Relaxed surfaces of Zr3TiO (Pm-3m)

Miller indices refer to the conventional cell with roughly a = 4.5 Å. A slab's termination, or an adsorbate's site, needn't be the most stable one. Unless it was free, the lattice is the bulk crystal's, which may come from another functional.

A (100) slab (2 O, 2 Ti and 6 Zr atoms), relaxed in r2SCAN with the first 5 atoms held:
10
Lattice="4.4764 0 0 0 4.4764 0 0 0 21.7147" pbc="T T F"
Zr 2.238 2.238 6.294
Ti 0 0 6.442
Zr 2.238 0 8.488
Zr 0 2.238 8.488
O 2.238 2.238 8.488
Zr 2.238 2.238 10.707
Ti 0 0 10.785
Zr 2.238 0 12.832
Zr 0 2.238 12.832
O 2.238 2.238 13.128

A (100) slab with H added as an adsorbate (1 H, 4 O, 4 Ti and 12 Zr atoms), relaxed in r2SCAN with the first 10 atoms held:
21
Lattice="4.4764 4.4764 0 -4.4764 4.4764 0 0 0 21.7147" pbc="T T F"
O -2.238 2.238 6.092
O 2.238 2.238 6.092
Zr 0 2.238 6.398
Zr -2.238 4.476 6.398
Zr 2.238 4.476 6.398
Zr 0 6.715 6.398
Ti 0 0 8.488
Zr -2.238 2.238 8.488
Zr 2.238 2.238 8.488
Ti 0 4.476 8.488
Zr -0.002 2.234 10.746
O 2.242 2.242 10.713
Zr -2.243 4.475 10.746
O 2.236 6.713 10.688
Zr 2.24 4.469 10.752
Zr -0.008 6.716 10.752
Ti 0.008 4.484 12.726
Ti 0.045 0.045 12.847
Zr -2.237 2.24 12.902
Zr 2.136 2.136 12.951
H 0.977 0.977 14.221

A (100) slab with H added as an adsorbate (1 H, 4 O, 4 Ti and 12 Zr atoms), relaxed in r2SCAN with the first 10 atoms held:
21
Lattice="4.4764 4.4764 0 -4.4764 4.4764 0 0 0 21.7147" pbc="T T F"
O -2.238 2.238 6.092
O 2.238 2.238 6.092
Zr 0 2.238 6.398
Zr -2.238 4.476 6.398
Zr 2.238 4.476 6.398
Zr 0 6.715 6.398
Ti 0 0 8.488
Zr -2.238 2.238 8.488
Zr 2.238 2.238 8.488
Ti 0 4.476 8.488
O -2.236 6.715 10.701
O 2.236 6.715 10.701
Zr 0 2.238 10.758
Zr -2.238 4.476 10.76
Zr 2.238 4.476 10.76
Zr 0 6.715 10.774
Ti 0 0.045 12.784
Ti 0 4.431 12.784
Zr -2.208 6.715 12.943
Zr 2.208 6.715 12.943
H 0 2.238 12.971

A (100) slab with H added as an adsorbate (1 H, 4 O, 4 Ti and 12 Zr atoms), relaxed in r2SCAN with the first 10 atoms held:
21
Lattice="4.4764 4.4764 0 -4.4764 4.4764 0 0 0 21.7147" pbc="T T F"
O -2.238 2.238 6.092
O 2.238 2.238 6.092
Zr 0 2.238 6.398
Zr -2.238 4.476 6.398
Zr 2.238 4.476 6.398
Zr 0 6.715 6.398
Ti 0 0 8.488
Zr -2.238 2.238 8.488
Zr 2.238 2.238 8.488
Ti 0 4.476 8.488
O -2.238 2.238 10.692
O 2.238 2.238 10.692
Zr 0 2.239 10.757
Zr -2.238 4.476 10.757
Zr 2.238 4.476 10.757
Zr 0 6.714 10.757
Ti 0 4.476 12.717
Ti 0 0 12.813
Zr -2.238 2.238 12.918
Zr 2.238 2.238 12.918
H 0 0 14.617

A (100) slab with OH added as an adsorbate (1 H, 5 O, 4 Ti and 12 Zr atoms), relaxed in r2SCAN with the first 10 atoms held:
22
Lattice="4.4764 4.4764 0 -4.4764 4.4764 0 0 0 21.7147" pbc="T T F"
O -2.238 2.238 6.092
O 2.238 2.238 6.092
Zr 0 2.238 6.398
Zr -2.238 4.476 6.398
Zr 2.238 4.476 6.398
Zr 0 6.715 6.398
Ti 0 0 8.488
Zr -2.238 2.238 8.488
Zr 2.238 2.238 8.488
Ti 0 4.476 8.488
Zr 2.219 4.46 10.728
O -2.24 6.71 10.722
O 2.239 6.711 10.691
Zr -0.014 6.76 10.718
Zr 0.001 2.201 10.781
Zr -2.203 4.474 10.775
Ti 0.023 4.513 12.73
Ti -4.469 4.477 12.903
Zr 2.151 6.621 12.901
Zr -2.312 6.638 12.98
O 0.912 1.063 14.393
H -3.363 5.205 15.271

A (100) slab with OH added as an adsorbate (1 H, 5 O, 4 Ti and 12 Zr atoms), relaxed in r2SCAN with the first 10 atoms held:
22
Lattice="4.4764 4.4764 0 -4.4764 4.4764 0 0 0 21.7147" pbc="T T F"
O -2.238 2.238 6.092
O 2.238 2.238 6.092
Zr 0 2.238 6.398
Zr -2.238 4.476 6.398
Zr 2.238 4.476 6.398
Zr 0 6.715 6.398
Ti 0 0 8.488
Zr -2.238 2.238 8.488
Zr 2.238 2.238 8.488
Ti 0 4.476 8.488
Zr 0 2.238 10.649
O -2.227 6.715 10.711
O 2.227 6.715 10.711
Zr -2.238 4.476 10.776
Zr 2.238 4.476 10.776
Zr 0 6.715 10.795
Ti 0 0.023 12.837
Ti 0 4.453 12.837
Zr -2.135 2.238 12.934
Zr 2.135 2.238 12.934
O -0.003 2.238 14.033
H -0.005 2.238 15.002

A (100) slab with OH added as an adsorbate (1 H, 5 O, 4 Ti and 12 Zr atoms), relaxed in r2SCAN with the first 10 atoms held:
22
Lattice="4.4764 4.4764 0 -4.4764 4.4764 0 0 0 21.7147" pbc="T T F"
O -2.238 2.238 6.092
O 2.238 2.238 6.092
Zr 0 2.238 6.398
Zr -2.238 4.476 6.398
Zr 2.238 4.476 6.398
Zr 0 6.715 6.398
Ti 0 0 8.488
Zr -2.238 2.238 8.488
Zr 2.238 2.238 8.488
Ti 0 4.476 8.488
O 2.238 2.242 10.7
Zr -2.238 4.493 10.733
O 2.238 6.713 10.675
Zr 0.01 2.23 10.769
Zr 2.238 4.467 10.8
Zr -0.01 6.706 10.769
Ti -4.437 4.472 12.759
Ti -0.039 4.472 12.759
Zr -2.238 2.302 12.881
Zr 2.238 2.269 13.033
O 2.238 2.898 14.898
H 2.238 2.896 15.852

A (100) slab (2 O, 2 Ti and 6 Zr atoms), relaxed in RPBE with the first 5 atoms held:
10
Lattice="4.5138 0 0 0 4.5138 0 0 0 21.7707" pbc="T T F"
Zr 2.257 2.257 6.295
Ti 0 0 6.445
Zr 2.257 0 8.507
Zr 0 2.257 8.507
O 2.257 2.257 8.507
Zr 2.257 2.257 10.749
Ti 0 0 10.837
Zr 2.257 0 12.895
Zr 0 2.257 12.895
O 2.257 2.257 13.205

A (100) slab with H added as an adsorbate (1 H, 4 O, 4 Ti and 12 Zr atoms), relaxed in RPBE with the first 10 atoms held:
21
Lattice="4.5138 4.5138 0 -4.5138 4.5138 0 0 0 21.7707" pbc="T T F"
O -2.257 2.257 6.081
O 2.257 2.257 6.081
Zr 0 2.257 6.401
Zr -2.257 4.514 6.401
Zr 2.257 4.514 6.401
Zr 0 6.771 6.401
Ti 0 0 8.507
Zr -2.257 2.257 8.507
Zr 2.257 2.257 8.507
Ti 0 4.514 8.507
O 2.255 6.769 10.729
Zr -0.001 2.253 10.79
O 2.263 2.263 10.756
Zr -2.261 4.513 10.79
Zr 2.257 4.507 10.799
Zr -0.007 6.771 10.799
Ti 0.011 4.525 12.791
Ti 0.049 0.049 12.911
Zr 2.151 2.151 13.014
Zr -2.245 2.269 12.963
H 0.991 0.991 14.298

A (100) slab with H added as an adsorbate (1 H, 4 O, 4 Ti and 12 Zr atoms), relaxed in RPBE with the first 10 atoms held:
21
Lattice="4.5138 4.5138 0 -4.5138 4.5138 0 0 0 21.7707" pbc="T T F"
O -2.257 2.257 6.081
O 2.257 2.257 6.081
Zr 0 2.257 6.401
Zr -2.257 4.514 6.401
Zr 2.257 4.514 6.401
Zr 0 6.771 6.401
Ti 0 0 8.507
Zr -2.257 2.257 8.507
Zr 2.257 2.257 8.507
Ti 0 4.514 8.507
O -2.258 2.257 10.744
O 2.258 2.257 10.744
Zr 0 2.228 10.819
Zr -2.224 4.514 10.811
Zr 2.224 4.514 10.811
Zr 0 6.803 10.814
Ti 0 0.036 12.85
Ti 0 4.483 12.85
H 0 2.25 13.034
Zr -2.209 6.769 13.01
Zr 2.209 6.769 13.01

A (100) slab with H added as an adsorbate (1 H, 4 O, 4 Ti and 12 Zr atoms), relaxed in RPBE with the first 10 atoms held:
21
Lattice="4.5138 4.5138 0 -4.5138 4.5138 0 0 0 21.7707" pbc="T T F"
O -2.257 2.257 6.081
O 2.257 2.257 6.081
Zr 0 2.257 6.401
Zr -2.257 4.514 6.401
Zr 2.257 4.514 6.401
Zr 0 6.771 6.401
Ti 0 0 8.507
Zr -2.257 2.257 8.507
Zr 2.257 2.257 8.507
Ti 0 4.514 8.507
Zr -2.091 4.514 10.74
Zr -0.008 2.108 10.838
O 2.251 2.259 10.759
O 2.251 6.769 10.759
Zr -0.008 6.919 10.838
Zr 2.119 4.514 10.856
Ti 0.075 4.514 12.838
Ti 4.434 4.514 12.929
Zr -2.317 2.504 13.024
Zr -2.317 6.524 13.024
H -2.957 4.514 14.042

A (100) slab with H added as an adsorbate (1 H, 4 O, 4 Ti and 12 Zr atoms), relaxed in RPBE with the first 10 atoms held:
21
Lattice="4.5138 4.5138 0 -4.5138 4.5138 0 0 0 21.7707" pbc="T T F"
O -2.257 2.257 6.081
O 2.257 2.257 6.081
Zr 0 2.257 6.401
Zr -2.257 4.514 6.401
Zr 2.257 4.514 6.401
Zr 0 6.771 6.401
Ti 0 0 8.507
Zr -2.257 2.257 8.507
Zr 2.257 2.257 8.507
Ti 0 4.514 8.507
O -2.257 2.257 10.734
O 2.257 2.257 10.734
Zr 0 2.26 10.8
Zr -2.253 4.514 10.8
Zr 2.253 4.514 10.8
Zr 0 6.767 10.8
Ti 0 4.514 12.785
Ti 0 0 12.879
Zr -2.257 2.257 12.977
Zr 2.257 2.257 12.977
H 0 0 14.7

A (100) slab with OH added as an adsorbate (1 H, 5 O, 4 Ti and 12 Zr atoms), relaxed in RPBE with the first 10 atoms held:
22
Lattice="4.5138 4.5138 0 -4.5138 4.5138 0 0 0 21.7707" pbc="T T F"
O -2.257 2.257 6.081
O 2.257 2.257 6.081
Zr 0 2.257 6.401
Zr -2.257 4.514 6.401
Zr 2.257 4.514 6.401
Zr 0 6.771 6.401
Ti 0 0 8.507
Zr -2.257 2.257 8.507
Zr 2.257 2.257 8.507
Ti 0 4.514 8.507
O 2.257 6.766 10.726
Zr 0.003 2.228 10.826
Zr -2.233 4.513 10.815
Zr 2.247 4.499 10.785
O -2.257 6.769 10.763
Zr -0.013 6.806 10.766
Ti 0.01 4.55 12.782
Ti -4.485 4.507 12.965
Zr -2.329 6.689 13.041
Zr 2.176 6.688 12.952
O 0.903 1.111 14.495
H -3.283 5.18 15.294

A (100) slab with OH added as an adsorbate (1 H, 5 O, 4 Ti and 12 Zr atoms), relaxed in RPBE with the first 10 atoms held:
22
Lattice="4.5138 4.5138 0 -4.5138 4.5138 0 0 0 21.7707" pbc="T T F"
O -2.257 2.257 6.081
O 2.257 2.257 6.081
Zr 0 2.257 6.401
Zr -2.257 4.514 6.401
Zr 2.257 4.514 6.401
Zr 0 6.771 6.401
Ti 0 0 8.507
Zr -2.257 2.257 8.507
Zr 2.257 2.257 8.507
Ti 0 4.514 8.507
O -2.257 2.257 10.709
O 2.256 2.257 10.747
Zr 0.013 2.257 10.816
Zr -2.256 4.528 10.81
Zr 2.258 4.5 10.81
Zr -0.015 6.771 10.805
Ti 0.001 4.521 12.799
Ti 0.001 9.021 12.799
Zr 2.247 6.771 12.93
Zr 2.253 2.257 13.108
O 2.179 2.257 15.074
H 2.157 2.257 16.035

A (100) slab with N added as an adsorbate (1 N, 4 O, 4 Ti and 12 Zr atoms), relaxed in RPBE with the first 10 atoms held:
21
Lattice="4.5138 4.5138 0 -4.5138 4.5138 0 0 0 21.7707" pbc="T T F"
Zr -2.257 2.257 6.295
Zr 2.257 2.257 6.295
Ti 0 0 6.445
Ti 0 4.514 6.445
O -2.257 2.257 8.507
Zr 0 2.257 8.507
O 2.257 2.257 8.507
Zr -2.257 4.514 8.507
Zr 2.257 4.514 8.507
Zr 0 6.771 8.507
Zr -2.257 2.257 10.759
Zr 2.257 2.257 10.759
Ti 0 4.514 10.823
Ti 0 0 10.897
Zr 0 2.208 12.955
Zr -2.306 4.514 12.955
Zr 2.306 4.514 12.955
Zr 0 6.82 12.955
N 0 0 13.221
O -2.257 2.257 13.216
O 2.257 2.257 13.216

A (100) slab with Zr2O beyond the crystal's formula (3 O, 2 Ti and 8 Zr atoms), relaxed in r2SCAN:
13
Lattice="4.4764 0 0 0 4.4764 0 0 0 23.9529" pbc="T T F"
O 2.238 2.238 7.355
Zr 2.238 0 7.667
Zr 0 2.238 7.667
Ti 0 0 9.704
Zr 2.238 2.238 9.76
Zr 2.238 0 11.976
Zr 0 2.238 11.976
O 2.238 2.238 11.976
Ti 0 0 14.249
Zr 2.238 2.238 14.193
Zr 2.238 0 16.286
Zr 0 2.238 16.286
O 2.238 2.238 16.598

A (100) slab with Zr4 beyond the crystal's formula (4 O, 4 Ti and 16 Zr atoms), relaxed in r2SCAN:
24
Lattice="4.4764 0 0 0 8.9529 0 0 0 23.9529" pbc="T T F"
O 2.238 6.715 7.303
Zr 2.238 4.49 7.648
Zr 0 6.715 7.605
Zr 2.238 8.939 7.648
Zr 0 2.238 7.715
Ti 0 4.485 9.663
Zr 2.238 6.715 9.718
Ti 0 8.944 9.663
Zr 2.238 2.238 9.752
O 2.238 6.715 11.947
Zr 2.238 0 11.976
Zr 0 2.238 11.986
O 2.238 2.238 12.006
Zr 2.238 4.476 11.976
Zr 0 6.715 11.967
Zr 2.238 2.238 14.235
Zr 2.238 6.715 14.201
Ti 0 0.009 14.29
Ti 0 4.468 14.29
Zr 0 6.715 16.238
Zr 2.238 0.014 16.305
Zr 0 2.238 16.347
Zr 2.238 4.463 16.305
O 2.238 2.238 16.65
